Tetragonal K2SF4Cl2 from first principles

This crystal was derived from Cs2SeF4Cl2 (I4/m; itself a constructed crystal) by replacing Se by S, then replacing Cs by K.

We optimised the atoms and lattice with plane-wave PBEsol in our DFT code, keeping the symmetry. We then ran G0W0@r2SCAN (VASP) on the result.

Computing times, on virtual CPUs of a shared AMD EPYC server
Method | k-points | One run
PBEsol (our DFT code) | 5×5×5 | 17 s on 1 CPU
r2SCAN (GPAW) | 5×5×5 | not given
mBEEF (VASP) | 5×5×5 | not given
HSE06 (VASP) | 3×3×3 | not given
HSE03 (VASP) | 3×3×3 | not given
G0W0@r2SCAN (VASP) | 4×4×4 | not given
evGW0@r2SCAN (VASP) | 2×2×2 | not given
One run is the wall time to compute the 9-atom cell from scratch, at fixed geometry with those k-points, plus any analysis of its bands, orbitals and charges, which differs between methods. Semilocal runs correct the energies, forces and stresses of HSE06 (VASP) and HSE03 (VASP) for a coarse k-mesh, and a single run's time leaves them out.

The relaxed crystal lies within 0.1 Å of the higher symmetry I4/mmm. In a test of crystals so near a higher symmetry, about one in twenty had stopped over 1 meV per atom short of its minimum. The G0W0@r2SCAN gap is rough, as its basis and k-mesh aren't fully converged. The formation energy's elemental references include the S8 molecule.

The crystal is tetragonal (I4/m). Its primitive cell in JSON:
{"lattice_angstrom": [[-3.3127, 3.3127, 4.4066], [3.3127, -3.3127, 4.4066], [3.3127, 3.3127, -4.4066]], "species": ["F", "F", "F", "F", "Cl", "Cl", "S", "K", "K"], "fractional": [[0.2754, 0.0023, 0.2777], [0.7246, 0.9977, 0.7223], [0.9977, 0.2754, 0.2731], [0.0023, 0.7246, 0.7269], [0.7301, 0.7301, 0.0], [0.2699, 0.2699, 0.0], [0.0, 0.0, 0.0], [0.25, 0.75, 0.5], [0.75, 0.25, 0.5]]}

Property | Method and value
Band gap (eV) | PBEsol gives 2.15, G0W0@r2SCAN gives 4.45
Formation energy (eV/atom) | PBEsol gives −1.806
Volume per atom (Å³) | PBEsol gives 21.49
Mean static permittivity | PBEsol gives 12.8

In PBEsol the gap is direct; the valence edge is mainly Cl p, F p and S s; the conduction edge is mainly S p and Cl p. The self-consistent evGW0@r2SCAN in the program VASP gives a band gap of 4.75 eV. Local-orbital LDA in the program CP2K has no result, as its relaxation didn't settle in 14 steps. Local-orbital optB88-vdW in the program SIESTA has no result, as it relaxes the parent to another structure.

At 0 K, PBEsol finds a vibration that is very soft or unstable.